Relaxed structures from a DFT study of F on Se's site in free-standing monolayer MoSSe (Janus 2H)

They can include metastable forms and reference structures, such as a clean host or a free molecule. Learned potentials proposed many of the starting structures, and made any amorphous part.

A slab (FMo36S36Se35, net moment 1 μB), relaxed in rev-vdW-DF2:
108
Lattice="19.416 0 0 -9.708 16.8147 0 0 0 19" pbc="T T F"
Se 6.462 1.863 7.837
Se 9.712 1.866 7.838
Se 4.842 4.659 7.829
Se 8.089 4.666 7.825
Se 11.335 4.667 7.837
Se 3.221 7.454 7.836
Se 6.467 7.47 7.82
Se 9.711 7.471 7.823
Se 12.952 7.467 7.837
Se -4.85 10.273 7.837
Se -1.617 10.262 7.846
Se 1.614 10.266 7.838
Se 4.852 10.276 7.826
Se 8.09 10.281 7.819
Se 11.33 10.279 7.824
Se -6.472 13.089 7.836
Se -3.239 13.081 7.842
Se 0.001 13.077 7.841
Se 3.242 13.086 7.837
Se 6.48 13.101 7.834
Se 9.713 13.094 7.827
Se -1.622 15.882 7.842
Se 1.63 15.886 7.846
Se 3.192 1.868 7.868
Se 12.968 1.872 7.856
Se 16.262 1.889 7.921
Se -1.594 4.589 7.921
Se 1.572 4.611 7.871
Se 14.58 4.66 7.874
Se -0.008 7.433 7.87
Se -3.227 7.451 7.857
Se -8.111 15.92 7.867
Se -4.877 15.894 7.856
Se 4.884 15.907 7.869
Se 8.118 15.951 7.869
F 0.212 1.747 8.273
Mo 9.707 0 9.547
Mo 4.847 2.799 9.547
Mo 8.085 2.802 9.538
Mo 11.326 2.802 9.549
Mo 3.228 5.582 9.541
Mo 6.468 5.602 9.529
Mo 9.706 5.605 9.533
Mo -4.854 8.408 9.548
Mo 4.852 8.4 9.53
Mo 8.088 8.408 9.524
Mo 11.325 8.41 9.532
Mo -6.474 11.214 9.537
Mo -3.236 11.21 9.546
Mo 0.001 11.207 9.547
Mo 3.238 11.209 9.537
Mo 6.477 11.215 9.529
Mo 9.709 11.215 9.528
Mo -8.091 14.02 9.545
Mo -1.619 14.013 9.547
Mo 1.621 14.013 9.546
Mo 4.861 14.018 9.549
Mo 8.106 14.031 9.539
Mo 0.017 0.047 9.595
Mo 3.219 0.01 9.58
Mo 6.466 0.003 9.551
Mo 12.949 0.005 9.563
Mo 16.203 0.014 9.6
Mo 1.586 2.764 9.596
Mo 14.56 2.798 9.59
Mo -3.233 5.609 9.59
Mo 0 5.577 9.601
Mo 12.941 5.607 9.554
Mo -1.62 8.401 9.564
Mo 1.617 8.398 9.55
Mo -4.859 14.016 9.55
Mo 17.76 2.823 9.734
S 3.234 1.889 11.109
S 6.471 1.873 11.079
S 9.701 1.871 11.076
S 12.924 1.869 11.102
S 1.644 4.637 11.107
S 4.858 4.671 11.072
S 8.086 4.674 11.066
S 11.315 4.675 11.078
S 14.545 4.68 11.106
S -3.247 7.491 11.102
S 0.007 7.476 11.101
S 3.242 7.46 11.07
S 6.473 7.473 11.06
S 9.703 7.476 11.062
S 12.935 7.481 11.078
S -4.86 10.281 11.076
S -1.618 10.28 11.084
S 1.625 10.274 11.076
S 4.86 10.272 11.062
S 8.091 10.276 11.059
S 11.321 10.278 11.065
S -6.477 13.077 11.078
S -3.238 13.079 11.08
S 0.002 13.077 11.079
S 3.241 13.074 11.076
S 6.487 13.08 11.069
S 9.709 13.075 11.071
S -8.109 15.872 11.108
S -4.854 15.88 11.092
S -1.619 15.882 11.081
S 1.615 15.878 11.084
S 4.855 15.873 11.099
S 8.132 15.875 11.106
S -0.009 1.873 11.173
S 16.13 1.864 11.181
S -1.639 4.715 11.181

A slab (FMo36S36Se35, charge -1, net moment 2 μB), relaxed in rev-vdW-DF2:
108
Lattice="19.416 0 0 -9.708 16.8147 0 0 0 19" pbc="T T F"
Se 6.455 1.861 7.836
Se 9.712 1.866 7.835
Se 4.839 4.662 7.828
Se 8.087 4.666 7.826
Se 11.337 4.667 7.834
Se -3.224 7.455 7.847
Se 3.221 7.462 7.836
Se 6.467 7.473 7.826
Se 9.71 7.474 7.827
Se 12.951 7.469 7.834
Se -4.852 10.277 7.838
Se -1.617 10.267 7.843
Se 1.615 10.272 7.837
Se 4.854 10.28 7.835
Se 8.093 10.287 7.834
Se 11.326 10.284 7.834
Se -6.481 13.097 7.846
Se -3.243 13.083 7.843
Se 0.001 13.079 7.841
Se 3.244 13.086 7.843
Se -1.623 15.88 7.837
Se 1.629 15.884 7.843
Se 3.184 1.858 7.86
Se 12.972 1.866 7.852
Se 16.265 1.872 7.907
Se -1.589 4.6 7.894
Se 1.584 4.631 7.86
Se 14.585 4.66 7.861
Se -0.005 7.442 7.861
Se 6.484 13.103 7.852
Se 9.71 13.104 7.86
Se -8.137 15.942 7.894
Se -4.884 15.892 7.861
Se 4.887 15.9 7.877
Se 8.136 15.952 7.906
F 0.175 1.968 8.204
Mo 4.838 2.804 9.542
Mo 8.084 2.801 9.535
Mo 11.329 2.801 9.543
Mo 3.229 5.59 9.541
Mo 6.466 5.601 9.53
Mo 9.707 5.603 9.532
Mo 12.948 5.606 9.546
Mo -4.851 8.407 9.544
Mo 1.613 8.406 9.548
Mo 4.85 8.403 9.535
Mo 8.088 8.407 9.532
Mo 11.328 8.408 9.535
Mo -6.471 11.213 9.544
Mo -3.235 11.21 9.545
Mo 0 11.208 9.546
Mo 3.234 11.209 9.542
Mo 6.473 11.213 9.543
Mo 9.711 11.213 9.546
Mo -1.619 14.014 9.546
Mo 1.619 14.013 9.547
Mo -3.24 16.811 9.549
Mo -0.001 16.813 9.542
Mo 3.221 0.01 9.587
Mo 12.946 -0.002 9.562
Mo 16.194 0.008 9.61
Mo 1.578 2.779 9.578
Mo 14.572 2.802 9.576
Mo -3.226 5.608 9.574
Mo 0.001 5.587 9.587
Mo -1.618 8.404 9.556
Mo -8.082 14.019 9.574
Mo -4.857 14.014 9.556
Mo 4.854 14.014 9.562
Mo 8.095 14.022 9.575
Mo -1.621 2.818 9.691
Mo -9.697 16.804 9.691
S 3.223 1.897 11.1
S 6.465 1.872 11.072
S 9.703 1.87 11.07
S 12.936 1.871 11.091
S 1.636 4.645 11.1
S 4.854 4.671 11.07
S 8.086 4.671 11.063
S 11.322 4.673 11.071
S 14.557 4.679 11.093
S -3.241 7.485 11.092
S 0.004 7.478 11.095
S 3.236 7.465 11.072
S 6.47 7.47 11.063
S 9.706 7.472 11.064
S 12.942 7.476 11.074
S -4.854 10.276 11.076
S -1.618 10.279 11.081
S 1.619 10.276 11.078
S 4.853 10.27 11.07
S 8.09 10.271 11.071
S 11.328 10.272 11.074
S -6.464 13.068 11.092
S -3.233 13.077 11.081
S -0.001 13.077 11.078
S 3.231 13.072 11.083
S 6.47 13.069 11.091
S 9.713 13.069 11.093
S -4.848 15.882 11.095
S -1.617 15.882 11.078
S 1.61 15.879 11.083
S 4.843 15.874 11.108
S -0.004 1.866 11.174
S 16.155 1.879 11.154
S -1.631 4.701 11.153
S -8.07 15.854 11.153
S 8.087 15.853 11.153
